Relaxed surfaces of Tm10In3Sb3 (P-62m)

Miller indices refer to the conventional cell with roughly a = 8.8 Å, c = 6.4 Å. A slab's termination, or an adsorbate's site, needn't be the most stable one. Unless it was free, the lattice is the bulk crystal's, which may come from another functional.

A (0001) slab (6 In, 6 Sb and 20 Tm atoms, net moment 2.1 μB), relaxed in r2SCAN+rVV10 with the first 16 atoms held:
32
Lattice="8.7482 0 0 -4.3741 7.5762 0 0 0 26.4424" pbc="T T F"
Tm 2.074 0 10.84
In 5.296 0 10.84
Tm -1.037 1.796 10.84
In 1.726 2.99 10.84
In -2.648 4.587 10.84
Tm 3.337 5.78 10.84
Tm 4.374 2.525 12.412
Tm 0 5.051 12.412
Sb 3.455 0 14.03
Tm 6.669 0 14.03
Tm 1.04 1.801 14.03
Sb -1.728 2.992 14.03
Sb 2.646 4.584 14.03
Tm -3.334 5.775 14.03
Tm 4.374 2.525 15.649
Tm 0 5.051 15.649
Sb 3.424 0 7.642
Sb -1.712 2.965 7.642
Sb 2.662 4.611 7.642
Tm 6.636 0 7.851
Tm 1.056 1.829 7.851
Tm -3.318 5.747 7.851
Tm 4.374 2.525 9.134
Tm 0 5.051 9.134
Tm 2.088 0 17.021
Tm -1.044 1.808 17.021
Tm 3.33 5.768 17.021
In 5.265 0 17.396
In 1.742 3.016 17.396
In -2.633 4.56 17.396
Tm 4.374 2.525 18.812
Tm 0 5.051 18.812

A (10-12) slab (12 In, 12 Sb and 40 Tm atoms, net moment 5.1 μB), relaxed in r2SCAN+rVV10:
64
Lattice="8.7482 0 0 0 16.4409 0 0 0 26.443" pbc="T T F"
In 1.653 5.193 7.588
Sb 2.778 13.299 7.677
Tm 0.023 7.573 8.258
Tm 4.181 15.894 8.265
Tm 7.71 4.167 8.394
Tm 5.375 12.218 8.497
In 5.265 2.382 8.67
Sb 7.899 10.561 8.674
Tm 2.108 2.576 9.067
Tm 4.314 5.289 9.118
Tm 2.311 10.732 9.077
Tm 0.144 13.573 9.164
Tm 7.682 0.907 9.773
Tm 5.442 9.069 9.772
Sb 2.648 7.862 9.911
In 1.697 16.195 10.006
In 6.164 14.638 10.309
Sb 6.95 6.434 10.456
Tm 1.009 5.386 11.063
Tm 3.336 13.622 11.063
Tm 4.418 0.768 11.207
Tm 0.002 8.941 11.28
In 0.931 11.934 11.74
Sb 3.448 3.719 11.754
Tm 6.625 3.722 11.8
Tm 6.493 11.938 11.82
Tm 4.379 6.651 12.232
Tm 8.711 14.863 12.182
Tm 1.051 2.048 12.506
Tm 3.345 10.305 12.497
In 6.111 9.175 12.927
Sb 7.023 0.961 12.968
In 1.737 7.712 13.516
Sb 2.649 15.925 13.475
Tm 7.719 6.582 13.946
Tm 5.426 14.839 13.937
Tm 0.005 10.236 14.211
Tm 4.337 2.024 14.261
Tm 2.119 4.948 14.623
Tm 2.251 13.164 14.643
In 5.305 4.953 14.703
Sb 7.822 13.168 14.689
Tm 4.376 7.946 15.163
Tm 0.043 16.119 15.236
Tm 7.71 3.265 15.38
Tm 5.383 11.5 15.38
Sb 2.575 10.453 15.987
In 1.79 2.249 16.134
In 6.072 0.691 16.437
Sb 7.022 9.025 16.532
Tm 1.068 7.818 16.671
Tm 3.307 15.98 16.67
Tm 4.518 3.314 17.279
Tm 8.688 11.598 17.325
Tm 6.685 6.154 17.366
Tm 6.482 14.311 17.376
Sb 3.525 6.325 17.769
In 0.891 14.505 17.773
Tm 1.001 4.669 17.946
Tm 3.336 12.72 18.049
Tm 8.555 0.993 18.178
Tm 4.397 9.313 18.185
Sb 7.152 3.588 18.766
In 6.027 11.693 18.855

A (10-10) slab (6 In, 6 Sb and 20 Tm atoms), relaxed in r2SCAN+rVV10:
32
Lattice="6.3804 0 0 0 8.7482 0 0 0 28.8609" pbc="T T F"
In 0 2.53 7.593
Sb 3.19 6.188 7.644
Tm 1.588 0.017 8.205
Tm 4.792 0.017 8.205
Tm 3.19 3.332 8.722
Tm 0 5.433 8.751
Tm 0 2.346 10.591
Sb 3.19 0.943 10.675
Tm 3.19 6.441 10.65
In 0 7.799 10.67
Tm 0 5.402 12.447
Tm 3.19 3.326 12.453
Tm 1.568 8.741 13.167
Tm 4.813 8.741 13.167
In 0 2.639 13.613
Sb 3.19 6.09 13.635
Sb 3.19 1.716 15.226
In 0 7.013 15.248
Tm 1.568 4.367 15.694
Tm 4.813 4.367 15.694
Tm 0 1.028 16.414
Tm 3.19 7.7 16.408
Tm 3.19 2.067 18.211
In 0 3.425 18.191
Sb 3.19 5.318 18.186
Tm 0 6.72 18.27
Tm 0 1.059 20.11
Tm 3.19 7.706 20.139
Tm 1.588 4.391 20.656
Tm 4.792 4.391 20.656
Sb 3.19 1.814 21.217
In 0 6.904 21.267

A (11-22) slab (12 In, 12 Sb and 40 Tm atoms, net moment 11.5 μB), relaxed in r2SCAN+rVV10 with the first 32 atoms held:
64
Lattice="10.8278 0 0 0 15.1524 0 0 0 24.5252" pbc="T T F"
In 3.015 7.576 10.227
Tm 8.333 5.775 10.297
Tm 8.333 9.377 10.297
In 2.365 2.99 10.701
In 2.365 12.163 10.701
Tm 2.084 0 10.906
Tm 7.32 0 11.036
Tm 10.127 2.525 10.992
Tm 4.686 5.051 10.954
Tm 4.686 10.102 10.954
Tm 10.127 12.627 10.992
Sb 7.035 2.992 11.244
Sb 7.035 12.16 11.244
Tm 1.063 5.78 11.651
Sb 6.382 7.576 11.72
Tm 1.063 9.372 11.651
In 10.308 0 12.805
Tm 4.799 1.801 12.874
Tm 4.799 13.351 12.874
In 9.659 4.587 13.279
In 9.659 10.566 13.279
Tm 1.152 2.525 13.532
Tm 9.378 7.576 13.484
Tm 1.152 12.627 13.532
Tm 6.593 5.051 13.569
Tm 3.786 7.576 13.614
Tm 6.593 10.102 13.569
Sb 3.501 4.584 13.821
Sb 3.501 10.569 13.821
Tm 8.357 1.796 14.228
Tm 8.357 13.357 14.228
Sb 2.848 0 14.298
In 6.772 0 7.747
Tm 1.263 1.853 8.07
In 5.838 4.637 8.107
In 5.838 10.515 8.107
Tm 1.263 13.299 8.07
Tm 8.088 2.675 8.295
Tm 2.786 5.076 8.304
Tm 2.786 10.077 8.304
Tm 8.088 12.477 8.295
Sb 10.564 4.561 8.557
Tm 5.683 7.576 8.564
Sb 10.564 10.592 8.557
Tm 0.116 7.576 8.738
Sb 9.837 0 8.998
Tm 4.717 1.834 9.149
Tm 4.717 13.318 9.149
Tm 1.211 5.764 15.413
Tm 1.211 9.388 15.413
In 6.778 7.576 15.452
Tm 5.764 0 15.799
Tm 0.204 0 15.939
In 6.134 3.023 15.981
In 6.134 12.129 15.981
Tm 3.149 2.54 16.184
Tm 8.592 4.996 16.203
Tm 8.592 10.156 16.203
Tm 3.149 12.612 16.184
Sb 0.102 2.95 16.446
Sb 0.102 12.202 16.446
Tm 4.653 5.732 16.481
Tm 4.653 9.42 16.481
Sb 10.107 7.576 16.735
